Relaxed structures: amorphous Fe69Ta17P9B5

A learned potential made each cell by melting and quenching, and DFT then relaxed it at 0 K.

A cell of the glass, with its volume free (B5Fe67P9Ta16), relaxed in r2SCAN:
97
Lattice="10.6688 0 0 0 10.6688 0 0 0 10.6688" pbc="T T T"
Fe 1.485 3.743 0.142
Fe 0.422 8.112 0.061
Fe 2.382 9.868 0.229
P 7.793 1.876 0.537
Fe 9.211 4.149 0.664
Fe 4.814 6.372 0.852
Fe 9.071 6.784 0.986
Fe 1.144 1.41 1.074
Fe 5.38 1.684 1.065
P 7.224 5.335 1.299
Fe 4.614 8.811 1.413
Fe 9.023 9.097 1.428
Fe 0.597 5.786 1.516
Fe 2.406 7.661 1.552
Fe 9.689 2.133 1.88
Fe 2.962 5.035 1.889
Fe 0.698 9.842 1.933
P 6.848 8.968 1.994
Fe 5.226 4.283 2.065
Fe 3.22 0.095 2.238
Fe 3.155 2.588 2.196
Fe 7.228 0.513 2.305
Ta 7.342 3.153 2.802
Fe 0.054 7.632 2.778
Ta 0.805 3.696 2.865
Fe 9.141 5.054 2.894
Fe 9.378 0.203 3.148
Fe 4.192 6.997 3.07
Ta 6.74 6.769 3.22
Fe 5.216 1.896 3.532
B 0.12 5.856 3.718
Ta 5.352 9.796 3.83
Ta 1.057 0.938 3.884
Fe 2.109 6.064 3.861
Ta 2.447 8.794 3.986
Fe 8.013 9.113 4.179
Fe 9.427 2.424 4.339
Fe 10.467 9.192 4.437
Ta 4.612 4.756 4.461
Fe 3.453 0.695 4.56
Fe 2.577 3.088 4.646
Fe 9.034 6.693 4.673
Fe 7.408 0.858 4.88
P 8.33 4.372 4.97
Fe 5.081 7.542 5.243
B 4.444 2.515 5.316
Fe 10.558 4.585 5.339
Fe 6.541 3.062 5.417
Fe 0.592 7.141 5.443
B 7.305 7.567 5.459
Fe 6.695 5.601 5.674
Fe 9.606 0.232 5.778
Fe 6.504 9.333 6.119
Fe 0.728 2.332 6.216
Fe 3.958 9.673 6.243
Fe 5.36 0.932 6.297
Ta 2.206 4.882 6.296
Fe 2.833 7.497 6.461
Fe 9.218 8.362 6.546
Ta 1.354 9.989 6.455
Fe 2.979 1.592 6.697
Fe 8.817 2.649 6.676
Fe 4.411 3.573 7.131
Fe 4.667 5.969 7.107
B 6.92 2 7.179
Fe 9.148 5.835 7.235
B 4.743 8.119 7.205
Ta 6.834 7.367 7.826
Ta 7.822 10.563 7.815
P 10.071 1.191 7.915
Ta 6.739 4.25 7.885
Fe 0.429 4.138 7.959
Ta 0.728 7.161 8.017
Fe 3.432 0.004 8.424
Fe 5.602 9.6 8.429
Fe 10.222 9.671 8.376
Fe 2.458 2.954 8.586
Fe 2.843 5.367 8.61
P 8.996 4.148 8.865
P 1.672 9.248 8.904
Fe 1.29 0.942 9.05
Ta 5.465 1.652 8.955
Fe 8.085 2.079 9.018
Fe 5.339 5.761 9.33
Fe 8.958 7.981 9.342
Ta 3.807 7.863 9.352
Fe 10.44 5.666 9.805
Fe 7.815 5.837 9.76
Fe 10.341 2.552 9.908
Ta 4.122 3.865 10.428
P 4.681 10.313 10.393
Fe 6.643 3.717 10.541
P 2.105 6.127 10.52
Fe 7.067 10.386 10.507
Fe 9.638 0.213 10.594
Fe 3.209 1.479 10.556
Fe 6.656 7.887 10.573

A cell of the glass, with its volume free (B5Fe71P9Ta18), relaxed in r2SCAN:
103
Lattice="10.8967 0 0 0 10.8967 0 0 0 10.8967" pbc="T T T"
Fe 9.383 2.369 0.107
Fe 0.75 3.237 0.115
P 5.549 3.637 0.156
Fe 7.907 4.281 0.509
Fe 10.103 5.43 0.471
P 3.733 6.433 0.572
P 0.841 10.815 0.715
Fe 9.319 7.702 0.771
Ta 4.583 10.409 0.805
Ta 9.129 10.634 0.751
Fe 1.695 5.189 1.153
Fe 5.878 5.677 1.158
Fe 2.329 8.953 1.347
Fe 4.42 1.968 1.459
Fe 6.998 9.474 1.676
Fe 4.869 8.016 1.8
Fe 2.121 2.877 2.104
Fe 3.939 4.388 2.142
P 7.103 7.255 2.145
Fe 8.48 2.086 2.299
Fe 0.569 7.187 2.282
Fe 10.847 1.269 2.375
Ta 10.401 3.842 2.467
Fe 0.126 9.565 2.501
Fe 6.444 0.674 2.631
Ta 6.356 3.455 2.666
Ta 2.393 0.357 2.774
Fe 8.155 5.342 2.805
Fe 3.017 6.602 2.762
Fe 8.915 8.179 3.096
Fe 4.586 10.184 3.319
Fe 5.647 6.094 3.572
Fe 1.707 4.847 3.686
P 10.08 6.24 3.705
Ta 8.772 10.7 3.717
Fe 2.195 8.839 3.834
P 4.362 8.056 3.932
B 8.435 3.638 4.035
Fe 6.575 8.693 3.99
Ta 4.643 1.735 4.401
Fe 9.839 2.072 4.494
Fe 7.374 1.922 4.63
Ta 1.521 2.433 4.56
Fe 4.06 4.259 4.557
Fe 10.626 8.6 4.707
Fe 0.392 0.013 4.814
Fe 10.499 4.359 5.014
Fe 6.486 4.177 5.111
Fe 3.411 6.527 5.143
Ta 8.056 6.606 5.236
Fe 6.421 10.73 5.254
Fe 2.641 0.082 5.621
Ta 0.869 6.523 5.585
Fe 8.518 9.245 5.745
P 5.603 6.189 5.846
Fe 4.622 9.073 5.917
Fe 1.856 8.759 6.129
Fe 2.08 4.458 6.237
B 6.608 8.523 6.154
Fe 8.904 0.661 6.448
Fe 3.295 2.413 6.523
Ta 8.645 3.42 6.457
P 4.583 0.503 6.887
Fe 0.302 2.093 6.886
Fe 6.204 2.191 6.902
B 0.066 4.238 7.043
Fe 9.541 5.784 7.219
Fe 10.35 8.045 7.205
Ta 4.589 4.414 7.288
Fe 7.099 5.291 7.422
Ta 3.516 6.997 7.522
Ta 0.477 10.408 7.539
Fe 8.039 7.714 7.583
B 9.091 9.654 7.741
Ta 6.808 10.34 7.761
Fe 3.36 9.599 7.862
Fe 0.924 5.847 8.084
Fe 2.548 0.969 8.237
Fe 5.809 7.983 8.37
P 8.043 1.958 8.46
Ta 1.802 3.423 8.632
Fe 1.49 8.103 8.578
Fe 4.506 2.477 9.033
Fe 9.129 0.243 9.131
Fe 6.829 3.663 9.084
Ta 9.767 4.04 9.096
Fe 4.64 0.093 9.317
Fe 10.114 6.873 9.426
Fe 0.365 1.205 9.629
Fe 5.291 5.637 9.619
Fe 2.782 5.821 9.571
Fe 7.805 6.153 9.597
Fe 8.413 8.711 9.604
Fe 2.196 10.045 9.946
B 0.796 5.201 10.04
Fe 3.903 8.239 9.985
Fe 10.753 9.303 10.026
Fe 6.682 10.038 10.285
Fe 3.292 3.796 10.731
Fe 2.559 1.458 10.789
Fe 1.172 7.297 10.821
Fe 6.344 7.757 10.819
Ta 6.874 1.551 10.894

A cell of the glass, with its volume free (B5Fe67P9Ta16), relaxed in r2SCAN:
97
Lattice="10.6727 0 0 0 10.6727 0 0 0 10.6727" pbc="T T T"
Fe 8.909 2.695 0.097
Ta 6.31 8.13 0.189
Ta 2.128 1.215 0.288
Fe 10.135 0.478 0.632
Ta 3.908 3.644 0.565
B 7.96 4.532 0.561
Fe 3.518 9.147 0.579
Fe 5.948 5.371 0.773
Fe 6.53 2.801 1.044
Fe 7.525 0.01 1.16
Fe 1.156 9.331 1.307
Fe 8.119 6.398 1.492
Fe 2.18 7.135 1.545
Fe 4.588 1.308 1.566
B 4.468 7.514 1.573
P 0.368 2.545 1.655
Fe 1.34 4.63 1.703
Fe 10.48 7.021 1.854
Fe 9.663 4.469 2.021
Fe 3.656 5.521 2.173
Fe 8.883 1.863 2.359
P 9.851 9.443 2.414
P 2.958 10.562 2.377
Fe 7.899 8.536 2.5
Ta 5.468 9.622 2.673
Fe 7.491 4.223 2.901
Fe 6.495 1.564 3.082
Fe 5.067 3.693 3.101
Ta 5.977 6.672 3.141
Ta 0.584 0.63 3.306
Fe 2.572 3.366 3.357
Fe 3.425 7.967 3.388
Fe 1.016 8.343 3.686
Fe 1.339 5.921 3.826
Fe 8.258 10.628 3.835
Fe 4.128 1.237 4.01
Ta 9.061 6.379 4.029
Ta 10.635 3.428 4.219
Fe 8.356 2.394 4.547
Fe 3.832 5.529 4.464
Fe 2.473 10.137 4.575
B 8.415 4.402 4.906
Fe 9.82 9.145 4.904
Fe 6.283 4.9 5.045
Ta 7.132 8.506 5.048
Fe 4.586 9.218 5.215
Fe 6.214 0.225 5.295
Fe 5.969 2.51 5.344
Fe 3.722 3.297 5.451
Fe 1.721 1.908 5.574
Fe 1.721 4.692 5.913
Fe 0.482 7.2 5.885
Ta 10.13 0.789 6.033
Ta 2.941 7.476 5.951
Fe 5.578 6.994 6.144
B 7.758 1.395 6.244
Fe 9.887 5.118 6.297
P 8.989 7.484 6.375
Ta 3.926 0.851 6.658
Fe 7.793 3.456 6.696
Fe 1.582 9.921 6.733
Fe 4.308 5.185 6.785
Fe 8.034 10.141 6.834
Fe 0.056 2.918 7.179
Fe 7.558 5.801 7.187
P 5.075 3.088 7.434
Fe 9.986 9.132 7.697
Ta 5.514 9.246 7.699
Fe 6.345 1.203 7.755
B 4.226 6.908 7.894
P 1.281 8.067 7.961
Fe 1.66 1.129 8.1
Ta 2.6 3.352 8.063
Fe 2.358 6.118 8.092
Fe 8.583 1.855 8.211
Fe 7.738 8.067 8.241
P 0.587 4.808 8.344
Fe 9.976 6.737 8.375
Fe 9.141 4.295 8.706
Fe 5.908 6.552 8.809
Fe 10.254 0.508 8.94
Fe 3.417 8.396 8.972
P 3.459 10.636 9.042
Fe 4.39 4.767 9.088
Ta 6.711 3.865 9.242
Fe 7.839 10.172 9.348
Fe 4.547 1.96 9.446
Fe 1.319 9.742 9.62
Fe 0.443 2.92 9.842
Fe 7.97 6.182 9.798
P 6.977 1.452 9.977
Fe 1.194 7.385 10.131
Fe 2.01 5.101 10.23
Fe 3.902 6.632 10.425
Fe 5.36 10.522 10.359
Fe 10.149 5.515 10.625
Ta 9.361 8.508 10.608

A cell of the glass, with its volume free (B5Fe71P9Ta18), relaxed in r2SCAN:
103
Lattice="10.907 0 0 0 10.907 0 0 0 10.907" pbc="T T T"
Fe 0.76 5.535 0.34
Fe 2.146 8.294 0.409
Fe 3.085 4.28 0.598
Ta 8.884 6.787 0.6
Fe 7.334 2.647 0.652
Fe 5.879 9.593 0.69
Ta 10.267 9.798 0.988
Fe 7.591 0.36 1.35
Ta 5.115 1.519 1.297
Fe 0.687 3.117 1.441
Fe 6.295 6.674 1.365
P 0.357 7.385 1.391
Fe 5.419 4.285 1.608
Fe 1.601 0.367 1.825
Ta 3.622 6.793 1.771
Fe 3.653 9.663 1.834
Fe 7.775 4.638 1.928
Fe 9.82 1.414 1.986
B 9.44 3.398 2.337
Fe 10.072 5.344 2.297
Ta 7.861 8.891 2.276
Fe 2.733 2.699 2.535
Fe 1.683 5.307 2.577
B 3.634 4.569 2.653
P 5.528 8.189 2.889
Fe 1.601 8.607 2.923
Fe 10.072 7.8 3.123
Fe 5.889 10.614 3.059
P 3.845 0.76 3.197
Fe 7.26 2.377 3.254
Fe 8.403 0.046 3.574
Ta 7.663 6.488 3.682
P 0.985 1.598 3.793
Fe 4.759 3.17 3.811
Fe 0.248 3.845 3.856
Fe 4.704 5.913 4.019
Ta 10.684 10.244 3.993
Fe 8.705 4.146 4.198
Fe 2.374 10.443 4.314
Fe 3.847 8.335 4.389
Fe 1.685 6.803 4.451
Fe 2.769 4.463 4.584
Fe 10.213 6.068 4.696
Fe 9.822 1.908 4.855
Fe 6.395 4.455 4.928
Fe 6.682 9.255 4.933
P 6.952 0.781 5.042
B 0.108 8.088 4.984
Fe 4.787 0.097 5.203
Fe 3.042 1.766 5.178
Fe 8.901 8.286 5.178
B 1.022 5.134 5.591
Fe 1.127 2.977 5.878
Fe 6.039 6.945 5.944
Fe 1.937 8.766 5.932
Fe 5.497 2.33 5.978
Fe 0.707 0.6 6.092
Fe 8.883 10.89 6.113
Fe 8.147 5.828 6.277
Ta 7.967 2.799 6.381
Fe 10.109 4.274 6.36
Ta 3.315 6.42 6.483
Fe 3.629 3.608 6.561
Fe 4.805 9.05 6.616
P 3.027 10.649 6.561
Fe 10.61 9.421 6.656
Ta 10.895 6.853 7.032
Fe 6.457 0.15 7.149
Ta 7.601 8.603 7.427
Fe 1.551 4.682 7.561
Ta 5.837 4.423 7.662
P 2.029 2.434 7.988
Ta 4.38 1.307 8.104
Ta 10.302 2.176 8.123
Fe 5.027 7.239 8.2
Fe 1.594 0.179 8.318
P 8.299 0.452 8.298
Fe 8.504 4.619 8.301
B 7.003 6.314 8.261
P 1.11 8.7 8.403
Fe 3.27 9.129 8.442
Fe 3.476 4.058 8.924
Fe 8.842 7.049 8.921
Fe 5.712 9.617 8.918
Fe 7.45 2.59 8.996
Fe 10.227 10.217 8.972
Fe 10.553 5.37 9.088
Ta 2.27 6.441 9.363
Fe 1.163 3.72 9.825
Fe 6.394 0.689 10.023
Fe 6.76 7.586 10.043
Fe 10.785 7.86 10.039
Fe 5.285 3.008 10.065
Fe 7.3 4.907 10.349
Ta 4.959 5.639 10.257
Fe 8.108 9.515 10.266
Fe 8.896 0.997 10.419
Fe 1.53 10.271 10.433
Fe 3.948 10.648 10.361
Fe 4.351 8.122 10.465
Fe 0.249 1.355 10.598
Ta 2.688 1.919 10.582
Ta 9.568 3.647 10.775
